Relaxed structures: R-3m RbHoS2(0001) on Cmcm Ta3N5(001)

6 cells of RbHoS2(0001) on 4 of Ta3N5(001), with [11-20] along [100]; the film is strained by −2.0% and −3.7% in the plane and +1.9% along its normal. The learned potential PET-MAD placed the film on the substrate, for up to three pairs of terminations. DFT then relaxed up to 6 Å on each side of the interface, with the rest of the substrate held and the rest of the film rigid, and the same atoms of each slab alone.

The interface (18 Ho, 100 N, 18 Rb, 36 S and 60 Ta atoms), relaxed in r2SCAN+rVV10:
232
Lattice="3.874 0 0 0 20.4808 0 0 0 64" pbc="T T F"
N 1.934 2.02 6.973
N 3.871 7.14 6.973
N 1.934 12.26 6.973
N 3.871 17.38 6.973
Ta 3.871 1.461 7.238
Ta 1.934 6.581 7.238
Ta 3.871 11.702 7.238
Ta 1.934 16.822 7.238
N 1.935 4.817 7.695
N 3.872 9.937 7.695
N 1.935 15.057 7.695
N 3.872 20.177 7.695
Ta 1.936 3.241 8.798
Ta 3.873 8.361 8.798
Ta 1.936 13.481 8.798
Ta 3.873 18.601 8.798
N 3.873 2.507 8.908
N 1.936 7.627 8.908
N 3.873 12.748 8.908
N 1.936 17.868 8.908
N 1.939 4.658 10.306
N 0.002 9.778 10.306
N 1.939 14.898 10.306
N 0.002 20.018 10.306
N 1.937 1.987 10.71
N 3.873 7.107 10.71
N 1.937 12.227 10.71
N 3.873 17.347 10.71
Ta 0.002 1.381 10.907
Ta 1.94 6.501 10.907
Ta 0.002 11.621 10.907
Ta 1.94 16.741 10.907
Ta 1.937 3.752 12.12
Ta 0 8.872 12.12
Ta 1.937 13.992 12.12
Ta 0 19.112 12.12
N 0 3.158 12.26
N 1.937 8.278 12.26
N 0 13.398 12.26
N 1.937 18.518 12.26
N 0 0.482 12.727
N 1.937 5.602 12.727
N 0 10.722 12.727
N 1.937 15.842 12.727
Ta 0 2.016 14.071
N 1.937 2.694 14.071
Ta 1.937 7.136 14.071
N 0 7.814 14.071
Ta 0 12.257 14.071
N 1.937 12.934 14.071
Ta 1.937 17.377 14.071
N 0 18.054 14.071
N 0 0.482 15.415
N 1.937 5.602 15.415
N 0 10.722 15.415
N 1.937 15.842 15.415
N 0 3.158 15.883
N 1.937 8.278 15.883
N 0 13.398 15.883
N 1.937 18.518 15.883
Ta 1.937 3.752 16.023
Ta 0 8.872 16.023
Ta 1.937 13.992 16.023
Ta 0 19.112 16.023
Ta 0 1.369 17.256
Ta 1.937 6.489 17.256
Ta 0 11.609 17.256
Ta 1.937 16.729 17.256
N 1.937 1.963 17.396
N 0 7.083 17.396
N 1.937 12.203 17.396
N 0 17.323 17.396
N 1.937 4.639 17.863
N 0 9.759 17.863
N 1.937 14.879 17.863
N 0 19.999 17.863
N 0 2.426 19.207
Ta 1.937 3.104 19.207
N 1.937 7.547 19.207
Ta 0 8.224 19.207
N 0 12.667 19.207
Ta 1.937 13.344 19.207
N 1.937 17.787 19.207
Ta 0 18.464 19.207
N 1.937 4.639 20.551
N 0 9.759 20.551
N 1.937 14.879 20.551
N 0 19.999 20.551
N 1.937 1.963 21.019
N 0 7.083 21.019
N 1.937 12.203 21.019
N 0 17.323 21.019
Ta 0 1.369 21.159
Ta 1.937 6.489 21.159
Ta 0 11.609 21.159
Ta 1.937 16.729 21.159
Ta 1.937 3.752 22.392
Ta 0 8.872 22.392
Ta 1.937 13.992 22.392
Ta 0 19.112 22.392
N 0 3.158 22.532
N 1.937 8.278 22.532
N 0 13.398 22.532
N 1.937 18.518 22.532
N 0 0.482 22.999
N 1.937 5.602 22.999
N 0 10.722 22.999
N 1.937 15.842 22.999
Ta 0 2.016 24.343
N 1.937 2.694 24.343
Ta 1.937 7.136 24.343
N 0 7.814 24.343
Ta 0 12.257 24.343
N 1.937 12.934 24.343
Ta 1.937 17.377 24.343
N 0 18.054 24.343
N 0 0.482 25.687
N 1.937 5.602 25.687
N 0 10.722 25.687
N 1.937 15.842 25.687
N 0 3.158 26.155
N 1.937 8.278 26.155
N 0 13.398 26.155
N 1.937 18.518 26.155
Ta 1.937 3.752 26.295
Ta 0 8.872 26.295
Ta 1.937 13.992 26.295
Ta 0 19.112 26.295
Ta 0 1.401 27.5
Ta 1.937 6.522 27.501
Ta 0 11.636 27.49
Ta 1.937 16.758 27.489
N 1.937 1.982 27.719
N 0 7.099 27.712
N 1.937 12.215 27.689
N 0 17.34 27.701
N 1.938 4.659 28.123
N 0 9.778 28.116
N 1.938 14.898 28.101
N 0 20.022 28.112
N 1.937 7.634 29.533
N 0.001 12.743 29.488
N 1.937 17.87 29.509
N 0.001 2.511 29.553
Ta 1.938 3.297 29.618
Ta 0 8.416 29.617
Ta 1.938 13.504 29.569
Ta 3.874 18.64 29.589
N 1.936 15.016 30.743
N 1.937 4.798 30.825
N 0.001 9.925 30.811
N 0.001 20.144 30.78
Ta 0.001 1.451 31.212
Ta 1.937 6.608 31.207
Ta 0.001 11.738 31.165
Ta 1.936 16.798 31.153
N 3.874 7.133 31.446
N 1.938 12.236 31.428
N 3.873 17.332 31.436
N 1.938 1.992 31.483
Rb 1.996 3.863 34.173
Rb 1.989 10.504 34.264
Rb 2.004 17.751 34.35
S 0.06 2.728 36.349
S 1.996 6.162 36.334
S 0.058 9.531 36.414
S 1.997 12.936 36.359
S 0.062 16.42 36.378
S 1.998 19.831 36.449
Ho 0.059 5.021 37.841
Ho 1.999 15.208 37.831
Ho 1.997 1.601 37.882
Ho 1.995 8.383 37.894
Ho 0.06 11.837 37.88
Ho 0.061 18.672 37.943
S 0.061 0.474 39.421
S 1.997 3.874 39.379
S 0.059 7.251 39.406
S 1.997 10.665 39.406
S 0.061 14.103 39.383
S 1.998 17.479 39.415
Rb 0.06 2.697 41.757
Rb 1.997 6.111 41.757
Rb 0.06 9.524 41.757
Rb 1.997 12.938 41.757
Rb 0.06 16.351 41.757
Rb 1.997 19.765 41.757
S 1.997 1.564 44.121
S 0.06 4.978 44.121
S 1.997 8.391 44.121
S 0.06 11.805 44.121
S 1.997 15.218 44.121
S 0.06 18.631 44.121
Ho 0.061 0.422 45.634
Ho 1.998 3.836 45.634
Ho 0.061 7.249 45.634
Ho 1.998 10.663 45.634
Ho 0.061 14.076 45.634
Ho 1.998 17.489 45.634
S 0.06 2.692 47.148
S 1.998 6.106 47.148
S 0.06 9.519 47.148
S 1.998 12.933 47.148
S 0.06 16.346 47.148
S 1.998 19.76 47.148
Rb 1.997 1.559 49.51
Rb 0.06 4.973 49.51
Rb 1.997 8.386 49.51
Rb 0.06 11.8 49.51
Rb 1.997 15.213 49.51
Rb 0.06 18.627 49.51
S 0.059 0.398 51.842
S 1.996 3.833 51.844
S 0.059 7.225 51.842
S 1.996 10.66 51.844
S 0.059 14.052 51.842
S 1.996 17.487 51.844
Ho 0.058 2.657 53.372
Ho 1.995 6.102 53.395
Ho 0.058 9.484 53.372
Ho 1.995 12.929 53.395
Ho 0.058 16.311 53.372
Ho 1.995 19.756 53.395
S 1.998 1.524 54.9
S 0.059 4.945 54.911
S 1.998 8.351 54.9
S 0.059 11.772 54.911
S 1.998 15.178 54.9
S 0.059 18.599 54.911
Rb 1.998 3.771 56.993
Rb 1.998 10.598 56.993
Rb 1.998 17.425 56.993

The strained slab of R-3m RbHoS2(0001) alone (18 Ho, 18 Rb and 36 S atoms), relaxed in r2SCAN+rVV10:
72
Lattice="3.874 0 0 0 20.4808 0 0 0 35.84" pbc="T T F"
Rb 2 3.913 6.629
Rb 2 10.74 6.628
Rb 2.001 17.568 6.628
S 0.063 2.74 8.661
S 2 6.165 8.666
S 0.063 9.567 8.661
S 2 12.992 8.666
S 0.063 16.394 8.661
S 2 19.819 8.666
Ho 2 1.578 10.165
Ho 0.063 5.03 10.185
Ho 2 8.405 10.165
Ho 0.063 11.857 10.185
Ho 2 15.232 10.164
Ho 0.063 18.684 10.185
S 0.063 0.461 11.688
S 2 3.855 11.683
S 0.063 7.288 11.688
S 2 10.682 11.683
S 0.063 14.115 11.688
S 2 17.508 11.683
Rb 0.063 2.708 14.046
Rb 2 6.122 14.046
Rb 0.063 9.535 14.046
Rb 2 12.949 14.046
Rb 0.063 16.362 14.046
Rb 2 19.776 14.046
S 2 1.575 16.411
S 0.063 4.989 16.411
S 2 8.402 16.411
S 0.063 11.816 16.411
S 2 15.229 16.411
S 0.063 18.643 16.411
Ho 0.064 0.433 17.924
Ho 2.001 3.847 17.924
Ho 0.064 7.26 17.924
Ho 2.001 10.674 17.924
Ho 0.064 14.087 17.924
Ho 2.001 17.501 17.924
S 0.063 2.703 19.438
S 2 6.117 19.438
S 0.063 9.53 19.438
S 2 12.944 19.438
S 0.063 16.357 19.438
S 2 19.771 19.438
Rb 2 1.571 21.799
Rb 0.063 4.984 21.799
Rb 2 8.398 21.799
Rb 0.063 11.811 21.799
Rb 2 15.224 21.799
Rb 0.063 18.638 21.799
S 0.061 0.409 24.131
S 1.999 3.844 24.134
S 0.061 7.236 24.131
S 1.999 10.671 24.134
S 0.061 14.063 24.131
S 1.999 17.498 24.134
Ho 0.06 2.668 25.662
Ho 1.998 6.113 25.684
Ho 0.06 9.495 25.662
Ho 1.998 12.94 25.684
Ho 0.06 16.322 25.662
Ho 1.998 19.767 25.684
S 2.001 1.536 27.189
S 0.062 4.957 27.201
S 2.001 8.363 27.189
S 0.062 11.783 27.201
S 2.001 15.189 27.189
S 0.062 18.61 27.201
Rb 2.001 3.782 29.283
Rb 2.001 10.609 29.283
Rb 2.001 17.436 29.283
